Relaxed structures from a DFT study of the reaction CH3* + H* → CH4(g) (recombinative desorption) at a threefold atom at the trench's edge and the dimer atom that it bears (Ga-CH3 and As-H) on otherwise clean GaAs(001)-β2(2×4)

They can include metastable forms and reference structures, such as a clean host or a free molecule. Learned potentials proposed many of the starting structures, and made any amorphous part.

A slab (As56CGa44H28), relaxed in r2SCAN+rVV10 with the first 56 atoms held:
129
Lattice="15.9741 0 0 0 15.9741 0 0 0 22.5" pbc="T T F"
H 0.833 0 6
H 3.16 0 6
H 7.154 0 6
H 8.82 0 6
H 11.147 0 6
H 15.141 0 6
H 3.16 3.994 6
H 4.827 3.994 6
H 7.154 3.994 6
H 11.147 3.994 6
H 12.814 3.994 6
H 15.141 3.994 6
H 0.833 7.987 6
H 3.16 7.987 6
H 7.154 7.987 6
H 8.82 7.987 6
H 11.147 7.987 6
H 15.141 7.987 6
H 3.16 11.981 6
H 4.827 11.981 6
H 7.154 11.981 6
H 11.147 11.981 6
H 12.814 11.981 6
H 15.141 11.981 6
As 1.997 0 6.994
As 5.99 0 6.994
As 9.984 0 6.994
As 13.977 0 6.994
As 1.997 3.994 6.994
As 5.99 3.994 6.994
As 9.984 3.994 6.994
As 13.977 3.994 6.994
As 1.997 7.987 6.994
As 5.99 7.987 6.994
As 9.984 7.987 6.994
As 13.977 7.987 6.994
As 1.997 11.981 6.994
As 5.99 11.981 6.994
As 9.984 11.981 6.994
As 13.977 11.981 6.994
Ga 1.997 1.997 8.406
Ga 5.99 1.997 8.406
Ga 9.984 1.997 8.406
Ga 13.977 1.997 8.406
Ga 1.997 5.99 8.406
Ga 5.99 5.99 8.406
Ga 9.984 5.99 8.406
Ga 13.977 5.99 8.406
Ga 1.997 9.984 8.406
Ga 5.99 9.984 8.406
Ga 9.984 9.984 8.406
Ga 13.977 9.984 8.406
Ga 1.997 13.977 8.406
Ga 5.99 13.977 8.406
Ga 9.984 13.977 8.406
Ga 13.977 13.977 8.406
As 4.012 2.005 9.807
As 11.973 1.964 9.759
As 0.047 2.076 9.759
As 8.004 2.087 9.811
As 8.003 5.905 9.804
As 4.014 5.979 9.81
As 4.012 10 9.806
As 8.007 10.042 9.815
As 11.973 9.952 9.757
As 0.047 10.064 9.759
As 8.004 13.895 9.807
As 4.015 13.97 9.811
As 12.047 5.99 9.912
As 15.955 5.952 9.897
As 15.956 13.941 9.898
As 12.048 13.979 9.902
Ga 8.058 0.004 11.069
Ga 4.067 7.992 11.146
Ga 8.088 7.96 11.095
Ga 4.077 0.002 11.161
Ga 12.333 0.073 11.226
Ga 15.781 0.106 11.162
Ga 12.294 8.074 11.244
Ga 15.769 8.092 11.157
Ga 12.158 3.876 11.292
Ga 15.902 3.92 11.347
Ga 4.091 3.989 11.282
Ga 12.208 11.877 11.262
Ga 15.914 11.91 11.347
Ga 4.098 11.984 11.286
Ga 8.055 11.97 11.341
Ga 8.077 4.008 11.361
As 1.941 8.005 12.446
As 10.151 15.968 12.416
As 1.949 0.015 12.453
As 6.09 0.002 12.466
As 10.146 7.94 12.453
As 6.082 8 12.451
As 14.075 0.735 12.817
As 14.026 3.273 12.811
As 2.081 3.985 12.759
As 6.06 3.974 12.828
As 10.076 4.002 12.774
As 14.069 8.723 12.813
As 14.034 11.26 12.813
As 2.088 11.985 12.761
As 6.064 11.988 12.839
As 10.092 11.98 12.767
Ga 2.684 1.852 13.825
Ga 9.502 1.857 13.792
Ga 2.634 6.139 13.796
Ga 2.669 9.846 13.815
Ga 9.51 9.836 13.781
Ga 2.674 14.133 13.804
Ga 9.47 14.122 13.799
Ga 5.939 6.169 14.031
Ga 6.086 1.787 14.113
Ga 10.195 6.119 14.113
Ga 6.053 9.793 14.088
Ga 6.081 14.185 14.105
H 12.664 6.041 14.717
As 8.048 6.827 15.202
C 11.75 6.117 15.308
As 4.137 1.249 15.615
As 8.051 1.257 15.597
As 4.088 6.732 15.6
As 4.122 9.242 15.607
As 8.031 9.284 15.587
As 4.128 14.715 15.602
As 8.035 14.721 15.608
H 11.783 7.037 15.892
H 11.701 5.263 15.985
H 7.999 6.39 16.648
